Relaxed surfaces of CsMoO3F (P-421m)

Miller indices refer to the conventional cell with roughly a = 7.7 Å, c = 6.6 Å. A slab's termination, or an adsorbate's site, needn't be the most stable one. Unless it was free, the lattice is the bulk crystal's, which may come from another functional.

A (100) slab (8 Cs, 8 F, 8 Mo and 24 O atoms), relaxed in PBEsol with the first 20 atoms held:
48
Lattice="6.5633 0 0 0 7.7289 0 0 0 31.8415" pbc="T T F"
F 1.789 1.648 13.704
Mo 0.115 6.008 13.778
O 1.852 6.01 13.776
O 6.304 0.002 13.994
O 0.259 3.866 13.983
O 4.711 2.145 14.201
Mo 6.449 2.143 14.199
F 4.774 5.513 14.273
Cs 3.282 0 15.921
O 0.259 1.927 15.923
Cs 2.888 3.864 15.921
O 0.259 5.802 15.919
F 4.774 2.216 17.569
O 4.711 5.584 17.64
Mo 6.449 5.586 17.642
O 6.304 7.727 17.848
O 0.259 3.863 17.858
Mo 0.115 1.721 18.064
O 1.852 1.719 18.066
F 1.789 6.081 18.137
Cs 3.101 4.264 8.238
O 0.459 5.722 8.224
F 5.481 1.869 8.947
O 4.791 5.982 9.782
Mo 6.497 5.622 9.862
O 6.443 3.828 10.11
O 0.241 0.018 10.191
O 1.924 2.129 10.167
Mo 0.232 1.789 10.344
F 1.861 5.663 10.519
Cs 3.525 0.001 11.831
O 6.269 1.945 12.024
Cs 3.531 3.947 12.147
O 6.274 5.791 12.071
Cs 3.726 0.034 19.71
O 6.292 1.955 19.77
O 6.274 5.741 19.821
Cs 3.214 3.822 19.941
F 1.807 1.604 21.313
Mo 0.198 5.996 21.504
O 0.345 3.916 21.718
O 1.918 6.1 21.668
O 6.328 7.707 21.671
O 4.78 2.16 21.984
Mo 6.524 2.169 21.956
F 5.547 5.638 22.945
Cs 3.124 0.489 23.612
O 0.406 1.847 23.591

A (201) slab (16 Cs, 16 F, 16 Mo and 48 O atoms), relaxed in PBEsol with the first 40 atoms held:
96
Lattice="7.7289 0 0 0 15.233 0 0 0 29.9665" pbc="T T F"
O 5.584 6.666 12.562
F 2.216 6.685 12.655
Mo 2.143 0.762 13.078
Cs 3.864 4.223 13.118
O 0.002 0.533 13.182
O 7.727 8.144 13.191
Mo 1.721 8.576 13.195
Cs 0 4.562 13.318
Cs 3.864 12.179 13.318
Mo 5.586 8.165 13.442
O 3.863 8.596 13.445
O 3.866 0.974 13.454
Cs 0 12.518 13.518
Mo 6.008 0.745 13.558
F 6.081 10.056 13.981
O 1.719 10.074 14.074
O 6.01 2.242 14.441
F 1.648 2.151 14.471
O 1.938 14.784 14.85
O 5.791 14.782 14.853
O 1.927 7.614 15.113
O 5.802 7.612 15.116
O 2.145 4.922 15.525
F 5.513 5.012 15.496
O 5.584 12.322 15.892
F 2.216 12.34 15.986
Mo 2.143 6.418 16.408
Cs 3.864 9.879 16.449
O 0.002 6.189 16.512
O 7.727 13.8 16.521
Mo 1.721 14.232 16.525
Cs 3.864 2.601 16.648
Cs 0 10.218 16.648
Cs 0 2.94 16.848
O 3.866 6.63 16.784
Mo 5.586 13.82 16.772
O 3.863 14.252 16.775
Mo 6.008 6.401 16.888
F 6.081 0.479 17.311
O 1.719 0.497 17.405
O 1.954 3.72 8.236
F 5.623 9.855 8.483
O 1.886 11.702 8.586
O 2.079 8.953 8.861
O 5.619 1.165 9.153
F 2.197 1.168 9.355
Cs 3.826 13.977 9.644
Mo 2.129 10.452 9.742
O 7.689 2.673 9.846
Mo 1.74 3.068 9.79
F 5.981 4.513 9.805
Cs 3.782 6.736 10.021
O 7.703 10.175 9.977
Cs 0.068 14.507 10.034
Mo 5.652 2.583 10.127
O 3.923 3.018 10.109
Cs 0.065 7.01 10.079
O 3.897 10.617 10.138
Mo 5.968 10.384 10.269
O 1.791 4.508 10.801
O 5.993 12.001 10.9
F 1.669 11.71 11.267
O 1.963 9.09 11.529
O 5.736 9.122 11.499
O 1.904 1.968 11.827
O 5.85 2.097 11.814
F 5.518 14.687 12.089
O 2.151 14.502 12.171
O 6.015 7.894 17.796
F 1.653 7.71 17.877
O 5.768 5.196 18.14
O 1.985 5.067 18.153
O 5.827 13.306 18.437
O 1.871 13.274 18.468
F 5.534 10.686 18.699
O 2.129 10.395 19.066
O 5.655 2.655 19.166
Mo 2.104 12.012 19.697
Mo 1.787 4.581 19.839
O 0.032 11.78 19.828
Cs 3.929 0.154 19.888
Cs 7.646 0.428 19.945
O 0.059 4.145 19.858
Cs 3.932 7.89 19.933
O 3.838 12.221 19.989
O 3.825 4.491 20.121
F 2.117 2.65 20.162
Mo 5.605 4.096 20.177
Mo 5.993 11.945 20.225
Cs 7.69 8.419 20.322
F 6.062 5.996 20.611
O 1.755 5.998 20.814
O 5.943 13.443 21.105
O 5.751 10.695 21.381
F 1.759 12.541 21.483
O 5.819 3.444 21.73

A (100) slab (8 Cs, 8 F, 8 Mo and 24 O atoms), relaxed in PBEsol with the first 24 atoms held:
48
Lattice="6.5633 0 0 0 7.7289 0 0 0 30.1916" pbc="T T F"
Cs 3.675 0 12.056
O 6.304 1.938 12.058
Cs 3.282 3.864 12.056
O 6.304 5.791 12.054
F 1.789 1.648 13.704
Mo 0.115 6.008 13.778
O 1.852 6.01 13.776
O 6.304 0.002 13.994
O 0.259 3.866 13.983
O 4.711 2.145 14.201
Mo 6.449 2.143 14.199
F 4.774 5.513 14.273
Cs 3.282 0 15.921
O 0.259 1.927 15.923
Cs 2.888 3.864 15.921
O 0.259 5.802 15.919
F 4.774 2.216 17.569
O 4.711 5.584 17.64
Mo 6.449 5.586 17.642
O 6.304 7.727 17.848
O 0.259 3.863 17.858
Mo 0.115 1.721 18.064
O 1.852 1.719 18.066
F 1.789 6.081 18.137
O 0.533 5.744 8.226
O 0.307 1.944 8.402
Cs 2.767 3.677 8.378
Cs 3.045 7.602 8.425
O 4.756 5.536 9.681
F 4.702 2.084 9.945
Mo 6.502 5.576 9.856
Mo 0.182 1.676 10.145
O 0.291 3.855 10.209
O 6.384 7.625 10.15
O 1.913 1.674 10.49
F 1.896 5.994 10.479
Cs 3.529 3.808 19.766
O 6.273 5.751 19.827
Cs 3.759 7.702 19.755
O 6.158 1.907 19.878
O 2.234 5.873 21.307
O 0.605 3.821 21.433
Mo 0.521 5.947 21.4
O 0.312 0.011 21.556
Mo 0.284 2.065 21.627
F 2.102 1.778 22.094
O 5.597 2.084 22.746
F 6.117 5.603 22.956

A (110) slab (8 Cs, 8 F, 8 Mo and 24 O atoms), relaxed in PBEsol with the first 20 atoms held:
48
Lattice="6.5633 0 0 0 10.9304 0 0 0 27.3129" pbc="T T F"
O 4.711 0.301 12.286
Mo 6.449 0.298 12.286
Cs 2.888 2.733 12.286
O 4.711 5.164 12.286
Mo 6.449 5.167 12.286
F 1.789 5.867 12.286
Cs 3.675 8.198 12.286
F 1.789 10.529 12.286
O 0.259 1.364 13.658
O 0.259 4.101 13.658
O 6.304 6.826 13.655
O 6.304 9.569 13.655
F 4.774 2.733 14.617
Mo 0.115 8.198 14.721
O 1.852 8.198 14.718
Cs 3.282 0 15.019
Cs 3.282 5.465 15.019
Mo 0.115 2.733 15.317
O 1.852 2.733 15.32
F 4.774 8.198 15.421
O 6.211 1.345 8.196
O 6.211 4.121 8.196
F 5.895 8.198 8.204
Cs 3.524 0.413 9.061
Mo 0.074 2.733 9.15
Cs 3.524 5.052 9.061
O 1.843 2.733 9.187
O 1.923 8.198 9.658
Mo 0.215 8.198 9.836
F 4.803 2.733 10.067
O 6.272 6.813 10.757
O 6.272 9.583 10.757
O 0.27 1.321 10.922
O 0.27 4.144 10.922
O 0.282 6.811 16.349
O 0.282 9.584 16.349
O 6.264 1.361 16.366
O 6.264 4.105 16.366
Mo 0.081 5.76 17.76
Mo 0.081 10.636 17.76
Cs 3.814 2.733 17.949
F 1.482 1.01 18.07
F 1.482 4.455 18.07
O 4.961 5.598 18.181
O 4.961 10.797 18.181
Cs 3.329 8.198 18.712
O 0.718 6.706 19.044
O 0.718 9.689 19.044

A (111) slab (12 Cs, 12 F, 12 Mo and 36 O atoms), relaxed in PBEsol with the first 30 atoms held:
72
Lattice="10.1397 0 0 4.2483 9.2068 0 0 0 29.4811" pbc="T T F"
O 8.949 2.482 12.429
O 4.152 3.014 12.39
O 11.671 7.111 12.39
O 1.474 2.562 12.687
O 10.138 4.868 12.687
O 6.328 7.293 12.891
Mo 3.029 2.293 13.502
Mo 10.545 6.393 13.502
Cs 6.713 4.296 13.575
Cs 13.907 8.899 13.575
F 4.057 5.84 14.221
O 4.755 1.427 14.461
O 10.482 8.323 14.461
F 2.175 0.914 14.72
F 8.935 6.195 14.72
F 7.436 1.514 14.839
O 2.952 3.508 14.795
O 11.616 5.814 14.795
Cs 9.913 3.099 15.423
Mo 5.827 0.484 15.519
Cs 6.458 7.377 15.927
Mo 3.203 5.293 15.977
O 10.044 0.296 16.59
O 7.423 4.392 16.59
O 4.758 4.661 16.557
O 3.28 6.971 16.557
O 8.949 8.97 16.629
O 5.89 2.15 16.887
O 11.614 9.051 16.887
O 12.219 4.575 17.091
O 0.956 0.489 8.027
O 8.038 5.266 8.027
O 5.475 4.844 8.853
O 3.747 7.545 8.853
Cs 3.238 2.14 9.264
Cs 10.494 6.647 9.264
Mo 7.11 4.852 9.403
Mo 4.439 9.026 9.403
F 8.329 8.574 10.005
F 8.561 0.309 10.057
F 6.813 3.041 10.057
O 10.523 1.836 10.284
O 9.022 4.182 10.284
F 11.701 4.243 10.623
O 7.153 6.186 10.608
O 5.668 8.507 10.608
Cs 3.958 5.777 11.242
Mo 10.072 3.201 11.309
Mo 7.42 7.992 11.743
Cs 6.341 0.813 11.771
O 3.262 0.47 12.331
O 8.988 7.369 12.331
Cs 2.508 1.732 17.745
Mo 6.32 3.65 17.709
Cs 9.817 6.155 17.745
Mo 13.156 8.813 17.709
F 9.884 3.081 18.094
O 6.396 5.687 18.715
O 4.898 8.028 18.715
F 4.72 3.553 18.949
F 12.397 7.401 18.949
O 8.887 0.807 18.982
O 7.401 3.128 18.982
Mo 5.885 7.01 19.729
Mo 9.469 2.815 20.047
Cs 6.274 0.771 20.338
F 7.398 7.978 20.269
O 11.089 2.229 20.352
O 9.615 4.531 20.352
Cs 2.435 4.802 20.444
O 4.955 6.415 21.024
O 8.472 2.177 21.323
